Relaxed structures: InP0.875Sb0.125/Hg0.375Zn0.625Se on InP(110)

Each layer is strained to the substrate's lattice, and an alloy is one quasirandom cell.

A superlattice of the two layers (Hg12In32P28Sb4Se32Zn20), relaxed in r2SCAN:
128
Lattice="8.3226 0 0 0 11.77 0 0 0 33.386" pbc="T T T"
P 6.231 4.35 0.948
P 2.086 10.283 0.991
P 6.23 10.268 0.96
P 2.077 4.495 1.12
In 8.279 5.844 1.091
In 4.192 5.861 1.105
In 4.166 11.73 1.09
In 8.31 11.71 1.138
In 6.25 8.747 2.969
P 0.024 1.544 3.139
P 4.133 1.568 3.064
In 6.25 3.005 3.137
P 0.014 7.342 3.122
In 2.065 8.851 3.096
In 2.069 3.053 3.189
P 4.142 7.353 3.156
In 4.019 0.042 5.077
P 6.267 4.486 5.245
P 2.032 10.278 5.23
Sb 6.27 10.291 5.231
In 0.12 0.181 5.287
P 2.057 4.507 5.294
In 4.17 5.941 5.294
In 8.315 5.995 5.272
Sb 4.151 1.499 7.402
P 0.033 1.551 7.431
In 1.984 3.145 7.438
In 6.361 3.108 7.394
P 0.022 7.381 7.427
P 4.139 7.367 7.422
In 2.087 8.893 7.398
In 6.234 8.793 7.529
In 0.013 0.06 9.522
P 6.262 4.487 9.547
In 4.154 5.924 9.518
In 0.014 5.954 9.536
P 2.068 4.505 9.556
P 2.058 10.298 9.551
P 6.276 10.307 9.566
In 4.162 11.714 9.677
P 0.025 1.564 11.595
P 4.144 1.567 11.644
In 2.081 3.048 11.624
P 0.028 7.346 11.64
P 4.144 7.369 11.616
In 6.268 8.753 11.561
In 6.252 3.016 11.656
In 2.063 8.855 11.655
In 4.014 0.148 13.729
In 0.131 0.195 13.73
In 4.173 5.947 13.738
P 2.085 4.489 13.75
P 6.251 4.471 13.787
In 0.001 5.949 13.759
P 2.061 10.326 13.751
Sb 6.248 10.36 13.777
P 0.052 1.609 15.83
P 0.023 7.408 15.85
In 6.288 3.015 15.89
In 2.061 3.119 15.889
P 4.141 7.36 15.859
In 2.103 8.867 15.858
In 6.225 8.757 15.995
Sb 4.13 1.367 16.185
Hg 8.32 0.153 17.8
Hg 4.175 6.035 17.933
Hg 8.269 6.078 17.905
Se 2.037 4.419 18.139
Se 6.257 4.296 18.231
Se 2.131 10.188 18.179
Se 6.22 10.173 18.211
Zn 4.185 11.543 18.235
Se 4.307 1.22 20.224
Se 8.185 1.335 20.235
Hg 2.122 2.695 20.172
Zn 6.218 2.804 20.211
Se 0 7.524 20.16
Zn 2.106 8.794 20.248
Se 4.18 7.417 20.253
Zn 6.232 8.79 20.257
Se 2.203 4.483 22.148
Se 6.071 4.26 22.217
Hg 8.229 5.799 22.182
Zn 4.19 5.889 22.174
Se 6.244 10.237 22.229
Se 2.082 10.305 22.213
Zn 8.287 11.628 22.18
Zn 4.196 11.615 22.251
Se 8.21 1.377 24.102
Se 4.172 7.417 24.107
Hg 2.138 2.78 24.177
Zn 6.208 2.799 24.216
Se 0 7.541 24.221
Zn 2.115 8.826 24.204
Zn 6.217 8.796 24.212
Se 4.29 1.24 24.264
Se 6.222 4.138 26.288
Se 2.067 4.356 26.293
Hg 4.199 5.914 26.301
Hg 8.236 5.883 26.289
Se 6.115 10.108 26.282
Se 2.213 10.168 26.286
Zn 4.196 11.618 26.283
Hg 8.301 11.63 26.291
Se 4.3 1.235 28.31
Se 8.321 7.581 28.339
Hg 2.148 2.766 28.399
Zn 6.207 2.813 28.363
Zn 6.217 8.839 28.37
Zn 2.119 8.851 28.377
Se 8.207 1.385 28.479
Se 4.178 7.453 28.478
Se 6.085 4.31 30.341
Hg 8.248 5.842 30.346
Zn 4.193 11.626 30.335
Se 2.207 4.51 30.393
Zn 4.187 5.923 30.391
Se 6.247 10.25 30.374
Se 2.079 10.307 30.387
Zn 8.29 11.654 30.403
Se 4.272 1.396 32.258
Se 8.207 1.433 32.326
Zn 6.216 2.958 32.435
Se 4.174 7.455 32.354
Se 8.317 7.541 32.448
Zn 6.224 8.92 32.445
Zn 2.102 8.922 32.465
Hg 2.108 2.963 32.6
